Relaxed surfaces of La3Te2S (P-3m1)

Miller indices refer to the conventional cell with roughly a = 4.3 Å, c = 10.9 Å. A slab's termination, or an adsorbate's site, needn't be the most stable one. Unless it was free, the lattice is the bulk crystal's, which may come from another functional.

A (10-12) slab (12 La, 4 S and 8 Te atoms), relaxed in LDA:
24
Lattice="4.2914 0 0 0 13.2174 0 0 0 25.2004" pbc="T T F"
Te 2.146 6.737 7.589
Te 2.146 11.407 7.831
La 0 9.055 8.025
S 2.146 2.456 8.069
La 0 4.418 8.141
La 0 0.504 8.361
La 2.146 6.934 10.843
La 2.146 2.291 10.989
Te 0 9.258 11.062
La 2.146 11.608 11.147
S 0 0.335 11.163
Te 0 4.642 11.195
Te 2.146 7.163 14.005
S 2.146 11.47 14.038
La 0 0.197 14.054
Te 2.146 2.547 14.139
La 0 9.514 14.211
La 0 4.871 14.357
La 2.146 11.301 16.84
La 2.146 7.387 17.06
S 0 9.349 17.132
La 2.146 2.75 17.175
Te 0 0.398 17.37
Te 0 5.067 17.611

A (10-12) slab with LaSTe2 beyond the crystal's formula (22 La, 8 S and 16 Te atoms), relaxed in LDA:
46
Lattice="8.5829 0 0 0 13.2174 0 0 0 25.2004" pbc="T T F"
Te 6.468 6.761 7.738
Te 2.12 6.766 7.756
La 8.581 9.158 7.94
Te 2.142 11.461 7.919
Te 6.446 11.465 7.91
S 2.16 2.491 8.108
S 6.426 2.488 8.101
La 0.006 4.408 8.127
La 4.289 4.442 8.113
La 0.007 0.542 8.383
La 4.288 0.526 8.362
La 2.179 6.981 10.949
La 6.399 6.996 10.917
Te 4.289 9.302 10.877
La 6.444 2.327 11.039
Te 0 9.284 10.985
S 4.288 0.365 11.148
La 2.141 2.324 11.068
Te 4.296 4.656 11.138
S 0.004 0.359 11.162
Te 8.578 4.687 11.155
La 2.156 11.615 11.17
La 6.425 11.614 11.158
La 0.012 0.19 14.042
La 4.281 0.19 14.03
Te 6.442 7.118 14.046
S 6.433 11.446 14.038
Te 2.141 7.148 14.062
La 4.296 9.48 14.133
S 2.149 11.44 14.053
Te 6.437 2.521 14.216
La 8.576 9.478 14.161
Te 2.148 2.503 14.324
La 0.038 4.809 14.283
La 4.258 4.824 14.252
La 2.149 11.279 16.839
La 6.43 11.263 16.818
La 2.148 7.363 17.087
La 6.431 7.397 17.073
S 0.012 9.317 17.099
S 4.277 9.313 17.092
Te 4.296 0.344 17.281
Te 8.574 0.34 17.291
La 6.439 2.647 17.26
Te 4.317 5.039 17.445
Te 8.552 5.043 17.463

A (10-12) slab with LaSTe2 beyond the crystal's formula (22 La, 8 S and 16 Te atoms), relaxed in LDA:
46
Lattice="4.2914 0 0 0 26.4349 0 0 0 28.0868" pbc="T T F"
Te 2.146 7.128 7.686
Te 2.146 11.598 7.764
La 0 9.298 7.936
S 2.146 15.584 8.209
La 0 13.909 8.252
Te 0 4.557 10.713
Te 0 22.596 10.693
La 2.146 6.86 10.796
Te 0 18.013 10.81
Te 0 9.27 10.998
S 0 13.656 11.045
La 2.146 15.66 10.986
La 2.146 20.286 11
S 0 0.344 11.078
La 2.146 2.283 11.103
La 2.146 11.678 11.104
La 2.146 24.854 11.299
Te 2.146 7.142 13.932
La 0 13.423 13.902
La 0 0.195 14.05
La 0 4.826 14.003
S 2.146 11.466 14.043
Te 2.146 20.408 13.99
La 0 22.737 14.037
S 2.146 24.684 14.043
Te 2.146 2.524 14.097
La 0 18.107 14.084
La 0 9.51 14.185
Te 2.146 15.79 14.155
La 2.146 24.513 16.787
S 0 9.276 17.041
La 2.146 11.254 16.983
La 2.146 20.649 16.984
S 0 22.588 17.009
La 2.146 2.646 17.087
La 2.146 7.272 17.101
Te 0 13.662 17.089
Te 0 4.919 17.277
La 2.146 16.072 17.291
Te 0 0.336 17.394
Te 0 18.376 17.374
La 0 9.023 19.835
S 2.146 7.348 19.878
La 0 13.634 20.151
Te 2.146 11.334 20.323
Te 2.146 15.804 20.4

A (10-12) slab with La2S2Te2 beyond the crystal's formula (20 La, 8 S and 14 Te atoms), relaxed in LDA:
42
Lattice="4.2914 0 0 0 26.4349 0 0 0 27.9325" pbc="T T F"
Te 0 0.119 7.965
La 2.146 2.369 7.979
S 0 4.12 8.027
Te 2.146 6.886 10.619
Te 2.146 11.502 10.587
La 0 4.516 10.698
Te 2.146 19.95 10.689
S 2.146 2.453 10.854
La 0 9.174 10.86
Te 2.146 24.505 10.871
S 2.146 15.703 11.036
La 0 0.392 11.059
La 0 17.651 11.095
La 0 22.24 11.076
La 0 13.766 11.224
La 2.146 2.287 13.834
Te 0 4.657 13.831
Te 0 9.279 13.844
La 2.146 6.978 13.92
La 2.146 11.609 13.93
S 0 0.339 13.966
S 0 13.556 13.966
La 2.146 15.503 14.002
La 2.146 20.134 14.013
Te 0 17.834 14.089
Te 0 22.455 14.101
La 2.146 24.825 14.099
La 0 13.346 16.709
La 0 9.462 16.837
La 0 0.285 16.873
La 0 4.872 16.856
S 2.146 11.409 16.897
Te 2.146 2.607 17.062
La 0 17.938 17.073
S 2.146 24.659 17.079
Te 2.146 7.163 17.243
La 0 22.597 17.234
Te 2.146 15.61 17.346
Te 2.146 20.226 17.314
S 0 22.992 19.905
Te 0 0.559 19.967
La 2.146 24.744 19.954

A (10-12) slab with S2 beyond the crystal's formula (24 La, 10 S and 16 Te atoms), relaxed in LDA:
50
Lattice="4.2914 0 0 0 26.4349 0 0 0 28.2736" pbc="T T F"
Te 2.146 6.858 7.655
Te 2.146 11.379 7.855
La 0 4.514 8.058
S 2.146 2.809 8.187
La 0 9.112 8.165
S 2.146 15.395 8.201
La 0 13.709 8.274
Te 0 18.004 10.792
Te 0 22.565 10.819
La 2.146 2.26 10.92
La 2.146 6.971 10.965
La 2.146 15.626 10.961
Te 0 4.628 11.097
S 0 13.619 11.071
S 0 0.321 11.181
Te 0 9.285 11.203
La 2.146 11.626 11.177
La 2.146 20.277 11.159
La 2.146 24.828 11.388
La 0 13.416 13.933
La 0 18.073 14.039
La 0 0.188 14.137
Te 2.146 2.531 14.071
Te 2.146 7.163 14.135
S 2.146 11.466 14.137
Te 2.146 15.769 14.139
La 0 22.744 14.136
S 2.146 24.684 14.137
La 0 4.859 14.234
Te 2.146 20.401 14.202
La 0 9.516 14.341
La 2.146 24.539 16.886
La 2.146 2.656 17.115
La 2.146 11.306 17.097
Te 0 13.647 17.07
S 0 22.612 17.093
S 0 9.314 17.202
Te 0 18.304 17.177
La 2.146 7.306 17.313
La 2.146 15.961 17.309
La 2.146 20.672 17.353
Te 0 0.367 17.454
Te 0 4.928 17.481
La 0 9.223 20
S 2.146 7.537 20.073
La 0 13.82 20.109
S 2.146 20.123 20.086
La 0 18.418 20.215
Te 2.146 11.553 20.418
Te 2.146 16.074 20.619
